Relaxed structures: Cc Ga2Se3(010) on I-42d CuInS2(110)

1 cell of Ga2Se3(010) on 1 of CuInS2(110), with [100] along [1-11]; the film is strained by +2.5% and +0.0% in the plane and −0.7% along its normal. The learned potential PET-MAD placed the film on the substrate, for up to three pairs of terminations. DFT then relaxed up to 6 Å on each side of the interface, with the rest of the substrate held and the rest of the film rigid, and the same atoms of each slab alone.

The interface (12 Cu, 16 Ga, 12 In, 24 S and 24 Se atoms), relaxed in r2SCAN+rVV10:
88
Lattice="6.7768 0 0 -2.3177 6.3681 0 0 0 60.48" pbc="T T F"
S 1.046 3.769 7.821
S 5.702 0.843 7.945
Cu -0.854 2.984 8.621
In 1.35 5.997 8.553
Cu 2.058 3.312 9.803
S 4.342 3.916 9.89
In 0.067 0.03 9.97
S 2.329 0.976 10.11
S 1.138 4.064 11.795
In 5.593 3.179 11.904
Cu 1.089 6.367 11.904
S 5.591 0.704 12.03
S 2.187 0.704 13.741
Cu 0 0 13.854
In 2.23 3.184 13.854
S 4.546 4.072 13.967
S 5.705 0.888 15.685
In 3.388 0 15.798
Cu -1.159 3.184 15.798
S 1.028 3.888 15.91
S 4.416 3.888 17.628
In 0 0 17.741
Cu 2.23 3.184 17.741
S 2.316 0.888 17.854
S 1.157 4.072 19.572
Cu 3.388 0 19.684
In -1.159 3.184 19.684
S 5.575 0.704 19.797
S 2.187 0.704 21.515
Cu 0 0 21.628
In 2.23 3.184 21.628
S 4.546 4.072 21.741
S 5.705 0.888 23.459
In 3.388 0 23.572
Cu -1.159 3.184 23.572
S 1.028 3.888 23.684
S 4.413 3.894 25.387
In 6.772 0.005 25.517
Cu 2.236 3.175 25.502
S 2.318 0.884 25.644
S 1.143 4.08 27.312
Cu 3.379 0.01 27.499
In 5.594 3.208 27.458
S 5.573 0.723 27.571
In 2.291 3.212 29.315
S 2.188 0.704 29.353
Cu 4.446 6.334 29.385
S 4.559 4.068 29.514
Ga 3.319 0.105 31.248
Se 5.547 0.987 31.257
Se 0.791 4.039 31.325
Se 4.364 4.014 33.124
Ga 6.602 0.098 33.185
Se 2.156 0.856 33.307
Ga 2.002 3.314 33.296
Ga -1.168 3.322 35.134
Se 5.395 0.858 35.185
Se 0.997 4.189 35.224
Se 4.22 4.039 37.029
Ga -0.018 0.132 37.1
Se 2.151 1.01 37.05
Se 0.966 4.028 38.904
Ga 3.163 0.114 38.968
Ga 5.391 3.297 39.049
Se 5.516 0.843 39.114
Ga 2.209 3.317 40.916
Se 1.991 0.855 40.989
Se 4.379 4.192 40.966
Se 5.539 1.01 42.842
Se 0.832 4.039 42.821
Ga 3.37 0.132 42.891
Se 4.354 4.028 44.696
Ga 6.551 0.114 44.76
Ga 2.002 3.297 44.84
Se 2.127 0.843 44.906
Ga -1.179 3.317 46.708
Se 5.38 0.855 46.781
Se 0.99 4.192 46.758
Se 2.162 0.97 48.619
Se 4.214 4.043 48.6
Ga -0.025 0.147 48.704
Se 0.932 4.04 50.434
Ga 3.1 0.139 50.615
Ga 5.399 3.265 50.601
Se 5.493 0.831 50.708
Ga 2.38 2.983 52.038
Se 4.318 4.174 52.497
Se 2.066 0.785 52.662

The strained slab of Cc Ga2Se3(010) alone (16 Ga and 24 Se atoms), relaxed in r2SCAN+rVV10:
40
Lattice="6.7768 0 0 -2.3177 6.3681 0 0 0 34.56" pbc="T T F"
Se 0.911 3.956 6.523
Se 5.48 0.983 6.685
Ga 1.227 6.155 7.145
Se 4.338 4.003 8.476
Ga 6.563 0.071 8.579
Ga 1.942 3.313 8.573
Se 2.095 0.847 8.748
Ga -1.182 3.322 10.482
Se 5.379 0.849 10.581
Se 1.004 4.144 10.569
Se 2.155 1.002 12.426
Se 4.224 4.032 12.405
Ga -0.014 0.124 12.475
Ga 3.167 0.107 14.344
Se 0.97 4.021 14.28
Ga 5.395 3.29 14.424
Se 5.52 0.836 14.49
Ga 2.213 3.31 16.292
Se 4.383 4.184 16.342
Se 1.995 0.848 16.365
Se 5.543 1.002 18.217
Se 0.836 4.032 18.196
Ga 3.374 0.124 18.267
Ga 6.555 0.107 20.135
Se 4.358 4.021 20.071
Ga 2.006 3.29 20.216
Se 2.131 0.836 20.281
Ga -1.175 3.31 22.083
Se 0.995 4.184 22.133
Se 5.384 0.848 22.156
Se 2.166 0.963 23.995
Se 4.218 4.035 23.975
Ga -0.021 0.14 24.08
Se 0.936 4.033 25.809
Ga 3.104 0.132 25.991
Ga 5.403 3.258 25.976
Se 5.497 0.824 26.084
Ga 2.384 2.976 27.414
Se 4.322 4.167 27.873
Se 2.07 0.777 28.037
